Relaxed crystal structures

CeTaO4 (Cmc21), relaxed in r2SCAN:
{"group": "Cmc2_1", "cell": {"a": 3.931, "b": 14.816, "c": 5.589}, "sites": [["Ce", "4a", 0.5, 0.3247, 0.46], ["Ta", "4a", 0, 0.4155, 0.0075], ["O", "4a", 0, 0.3004, 0.2162], ["O", "4a", 0, 0.3372, 0.7374], ["O", "4a", 0, 0.4701, 0.3502], ["O", "4a", 0.5, 0.411, 0.0439]]}

CeHfO4 (P-4m2), relaxed in r2SCAN:
{"group": "P-4m2", "cell": {"a": 3.703, "c": 5.319}, "sites": [["Hf", "1a", 0, 0, 0], ["Ce", "1c", 0.5, 0.5, 0.5], ["O", "2g", 0, 0.5, 0.2049], ["O", "2g", 0, 0.5, 0.7358]]}

CeYb4O5 (I4/m), relaxed in r2SCAN:
{"group": "I4/m", "cell": {"a": 7.63, "c": 4.832}, "sites": [["Ce", "2a", 0, 0, 0], ["Yb", "8h", 0.1991, 0.3986, 0], ["O", "2b", 0, 0, 0.5], ["O", "8h", 0.3095, 0.1023, 0]]}
